Relaxed structures: TaNb4Ge3

Films of TaNb4Ge3 were cut with (100) or (101) faces. Each has the bulk's composition, and bare surfaces. Indices refer to the conventional cell of the ordered crystal (I4/mcm). The in-plane lattice was held at the bulk's, and all atoms relaxed.

TaNb4Ge3 (I4/mcm), relaxed in PBEsol:
{"group": "I4/mcm", "cell": {"a": 10.097, "c": 5.125}, "sites": [["Ge", "4a", 0, 0, 0.25], ["Ge", "8h", 0.1654, 0.3346, 0.5], ["Nb", "16k", 0.0759, 0.2229, 0], ["Ta", "4b", 0, 0.5, 0.25]]}

TaNb4Ge3 (I4/mcm), relaxed in r2SCAN+D3(BJ):
{"group": "I4/mcm", "cell": {"a": 10.119, "c": 5.129}, "sites": [["Ge", "4a", 0, 0, 0.25], ["Ge", "8h", 0.1651, 0.3349, 0.5], ["Nb", "16k", 0.076, 0.2229, 0], ["Ta", "4b", 0, 0.5, 0.25]]}

The (100) surface of TaNb4Ge3 (I4/mcm), 10.1 Å film, relaxed in r2SCAN:
32
Lattice="5.1601 0 0 0 10.164 0 0 0 22.5511" pbc="T T F"
Nb 2.58 4.338 6.682
Nb 0 5.826 6.682
Ge 2.58 1.777 7.095
Ge 0 8.387 7.095
Nb 0 2.843 7.889
Nb 2.58 7.321 7.889
Ta 1.29 0 8.664
Ta 3.87 0 8.664
Ge 1.29 5.082 8.82
Ge 3.87 5.082 8.82
Nb 2.58 2.868 9.601
Nb 0 7.296 9.601
Ge 0 1.693 10.321
Ge 2.58 8.471 10.321
Nb 0 4.317 11.07
Nb 2.58 5.847 11.07
Nb 2.58 0.765 11.481
Nb 0 9.399 11.481
Ge 2.58 3.389 12.231
Ge 0 6.775 12.231
Nb 0 2.214 12.95
Nb 2.58 7.95 12.95
Ge 1.29 0 13.731
Ge 3.87 0 13.731
Ta 1.29 5.082 13.887
Ta 3.87 5.082 13.887
Nb 2.58 2.239 14.662
Nb 0 7.925 14.662
Ge 0 3.305 15.456
Ge 2.58 6.859 15.456
Nb 0 0.744 15.869
Nb 2.58 9.42 15.869

The (100) surface of TaNb4Ge3 (I4/mcm), 10.1 Å film, relaxed in PBEsol:
32
Lattice="5.1252 0 0 0 10.0972 0 0 0 22.5511" pbc="T T F"
Nb 2.563 4.334 6.711
Nb 0 5.763 6.711
Ge 2.563 1.78 7.111
Ge 0 8.317 7.111
Nb 0 2.819 7.905
Nb 2.563 7.278 7.905
Ta 1.281 0 8.679
Ta 3.844 0 8.679
Ge 1.281 5.049 8.844
Ge 3.844 5.049 8.844
Nb 2.563 2.843 9.608
Nb 0 7.254 9.608
Ge 0 1.689 10.332
Ge 2.563 8.409 10.332
Nb 0 4.287 11.074
Nb 2.563 5.81 11.074
Nb 2.563 0.762 11.477
Nb 0 9.336 11.477
Ge 2.563 3.36 12.219
Ge 0 6.737 12.219
Nb 0 2.205 12.943
Nb 2.563 7.892 12.943
Ge 1.281 0 13.707
Ge 3.844 0 13.707
Ta 1.281 5.049 13.872
Ta 3.844 5.049 13.872
Nb 2.563 2.23 14.646
Nb 0 7.867 14.646
Ge 0 3.268 15.44
Ge 2.563 6.829 15.44
Nb 0 0.715 15.84
Nb 2.563 9.382 15.84

The (100) surface of TaNb4Ge3 (I4/mcm), 10.1 Å film, relaxed in r2SCAN+D3(BJ):
32
Lattice="5.1284 0 0 0 10.1194 0 0 0 22.5511" pbc="T T F"
Nb 2.564 4.32 6.68
Nb 0 5.8 6.68
Ge 2.564 1.766 7.096
Ge 0 8.354 7.096
Nb 0 2.824 7.893
Nb 2.564 7.295 7.893
Ta 1.282 0 8.67
Ta 3.846 0 8.67
Ge 1.282 5.06 8.821
Ge 3.846 5.06 8.821
Nb 2.564 2.853 9.603
Nb 0 7.266 9.603
Ge 0 1.685 10.328
Ge 2.564 8.434 10.328
Nb 0 4.296 11.065
Nb 2.564 5.824 11.065
Nb 2.564 0.764 11.486
Nb 0 9.355 11.486
Ge 2.564 3.374 12.223
Ge 0 6.745 12.223
Nb 0 2.206 12.948
Nb 2.564 7.913 12.948
Ge 1.282 0 13.73
Ge 3.846 0 13.73
Ta 1.282 5.06 13.881
Ta 3.846 5.06 13.881
Nb 2.564 2.236 14.659
Nb 0 7.884 14.659
Ge 0 3.294 15.455
Ge 2.564 6.825 15.455
Nb 0 0.74 15.871
Nb 2.564 9.379 15.871

The (101) surface of TaNb4Ge3 (I4/mcm), 9.1 Å film, relaxed in r2SCAN:
32
Lattice="7.6361 -0.0002 0 -0.8716 7.5862 0 0 0 21.4462" pbc="T T F"
Nb 5.602 5.531 6.944
Ge 2.019 2.651 7.035
Ge 0.457 6.393 6.991
Ta 4.637 2.849 7.251
Nb 7.474 1.032 7.384
Ge 4.989 0.036 7.517
Nb 2.866 5.125 7.593
Nb -0.124 3.872 8.146
Nb 2.668 0.545 8.657
Ge 5.178 4.418 9.361
Nb 6.502 6.791 9.398
Ta 5.59 1.81 9.484
Ge 1.232 5.638 9.581
Nb 2.733 3.335 9.706
Ge 0.605 1.708 10.057
Nb 3.707 6.501 10.23
Nb -0.222 4.009 11.216
Ge 3.752 1.216 11.389
Nb 0.752 7.175 11.74
Ge 2.254 4.873 11.866
Ta 6.403 1.114 11.962
Nb 4.619 3.719 12.048
Ge 5.943 6.092 12.085
Nb 1.689 2.379 12.789
Nb 3.609 6.638 13.3
Ge 7.004 2.888 13.93
Nb 0.619 5.386 13.853
Nb 4.519 1.892 14.062
Ta 7.356 0.075 14.195
Ge 2.338 0.273 14.411
Ge 3.029 4.117 14.455
Nb 5.519 4.979 14.502

The (101) surface of TaNb4Ge3 (I4/mcm), 9.1 Å film, relaxed in PBEsol:
32
Lattice="7.5857 0 0 -0.8657 7.5362 0 0 0 21.4462" pbc="T T F"
Nb 5.575 5.482 6.947
Ge 0.471 6.357 7.012
Ge 2.011 2.628 7.065
Ta 4.624 2.832 7.274
Nb 7.429 1.028 7.398
Ge 4.965 0.02 7.552
Nb 2.861 5.091 7.612
Nb -0.12 3.852 8.157
Nb 2.654 0.538 8.685
Ge 5.144 4.396 9.374
Nb 6.456 6.746 9.4
Ta 5.55 1.794 9.496
Ge 1.228 5.602 9.582
Nb 2.715 3.313 9.723
Ge 0.609 1.694 10.057
Nb 3.686 6.459 10.253
Nb -0.224 3.982 11.193
Ge 3.719 1.211 11.389
Nb 0.748 7.128 11.723
Ge 2.234 4.839 11.865
Ta 6.363 1.11 11.95
Nb 4.592 3.695 12.046
Ge 5.904 6.045 12.072
Nb 1.674 2.366 12.761
Nb 3.582 6.589 13.29
Nb 0.601 5.35 13.834
Ge 6.949 2.884 13.894
Nb 4.485 1.876 14.049
Ta 7.289 0.073 14.173
Ge 2.318 0.277 14.381
Ge 2.991 4.084 14.434
Nb 5.473 4.959 14.5

The (101) surface of TaNb4Ge3 (I4/mcm), 9.1 Å film, relaxed in r2SCAN+D3(BJ):
32
Lattice="7.6011 0.0012 0 -0.8662 7.5516 0 0 0 21.4462" pbc="T T F"
Nb 5.59 5.496 6.921
Ge 2.023 2.635 7.039
Ge 0.472 6.364 6.997
Ta 4.636 2.829 7.247
Nb 7.447 1.029 7.379
Ge 4.98 0.026 7.532
Nb 2.866 5.101 7.6
Nb -0.114 3.853 8.147
Nb 2.665 0.541 8.671
Ge 5.152 4.4 9.354
Nb 6.472 6.758 9.398
Ta 5.561 1.799 9.49
Ge 1.232 5.612 9.581
Nb 2.72 3.317 9.716
Ge 0.603 1.696 10.053
Nb 3.695 6.472 10.249
Nb -0.224 3.991 11.197
Ge 3.735 1.216 11.394
Nb 0.751 7.146 11.73
Ge 2.239 4.851 11.865
Ta 6.377 1.114 11.956
Nb 4.6 3.706 12.048
Ge 5.92 6.065 12.092
Nb 1.672 2.37 12.776
Nb 3.585 6.61 13.3
Nb 0.605 5.362 13.847
Ge 6.959 2.887 13.914
Nb 4.492 1.884 14.067
Ta 7.302 0.083 14.2
Ge 2.315 0.276 14.407
Ge 2.999 4.099 14.449
Nb 5.482 4.968 14.525
